Relaxed structures from a DFT study of the aqueous cleavage of the Si-Si bond of Si(SiH3)(OH)2-SiH3 (a cluster model of silicon) by HF; 3 further explicit waters

They can include metastable forms and fragments. Learned potentials proposed many of the starting structures.

The reactants' complex (1 F, 15 H, 5 O and 3 Si atoms, singlet), relaxed in B3LYP-D4 in a continuum of water:
24
pbc="F F F"
O 1.518 0.43 -0.148
Si 0.434 0.203 1.086
O -1.122 0.107 0.503
Si 0.684 2.08 2.483
Si 0.79 -1.88 2.124
F -1.99 0.611 -3.161
O -2.143 2.169 -0.869
O -1.283 -1.295 -1.877
O 1.452 -1.614 -2.003
H 1.581 -0.281 -0.83
H -1.506 0.921 0.069
H 0.373 3.33 1.737
H -0.24 1.983 3.644
H 2.076 2.173 2.999
H 0.68 -2.975 1.121
H 2.148 -1.937 2.728
H -0.209 -2.126 3.199
H -1.303 -0.932 -0.958
H -2.104 1.763 -1.761
H -1.539 2.927 -0.909
H -1.67 -0.226 -2.642
H -0.326 -1.482 -2.037
H 1.921 -1.487 -2.844
H 1.777 -2.46 -1.655

The products' complex (1 F, 15 H, 5 O and 3 Si atoms, singlet), relaxed in B3LYP-D4 in a continuum of water:
24
pbc="F F F"
O 2.08 -0.805 0.211
Si 0.928 -1.873 -0.231
O -0.132 -1.283 -1.308
Si -0.211 -2.865 1.555
Si -2.511 0.46 0.204
F 1.803 -3.04 -0.961
O 1.416 1.534 1.404
O 0.556 2.837 -0.904
O 0.462 0.843 -2.749
H 1.83 0.037 0.672
H 0.494 1.603 -2.111
H -0.755 -1.81 2.449
H -1.334 -3.706 1.065
H 0.722 -3.717 2.338
H -2.873 -0.976 0.27
H -2.413 0.897 -1.208
H -3.572 1.251 0.88
H 0.682 1.439 2.034
H 2.137 1.939 1.911
H -1.227 0.687 0.903
H 0.884 2.436 -0.066
H 0.09 -0.484 -1.875
H 1.196 3.534 -1.117
H -0.252 1.06 -3.368

An intermediate (1 F, 15 H, 5 O and 3 Si atoms, singlet), relaxed in B3LYP-D4 in a continuum of water:
24
pbc="F F F"
O -0.304 -1.128 -1.688
Si -0.696 0.46 -1.195
O 0.966 0.654 -0.446
Si -0.384 2.214 -2.74
Si -1.764 0.794 0.879
F -2.342 0.248 -1.875
O 0.616 -2.942 0.117
O 0.937 -0.485 3.666
O 1.811 -0.936 1.232
H -1.024 -1.535 -2.195
H 1.692 0.73 -1.086
H -0.854 1.839 -4.105
H -1.179 3.41 -2.333
H 1.031 2.67 -2.875
H -0.874 1.126 2.03
H -2.749 1.909 0.775
H -2.541 -0.419 1.271
H 0.269 -2.36 -0.609
H 1.467 -0.745 2.163
H 1.21 -3.574 -0.317
H 0.252 0.204 3.642
H 1.625 -0.133 4.253
H 1.434 -0.192 0.527
H 1.403 -1.808 0.908
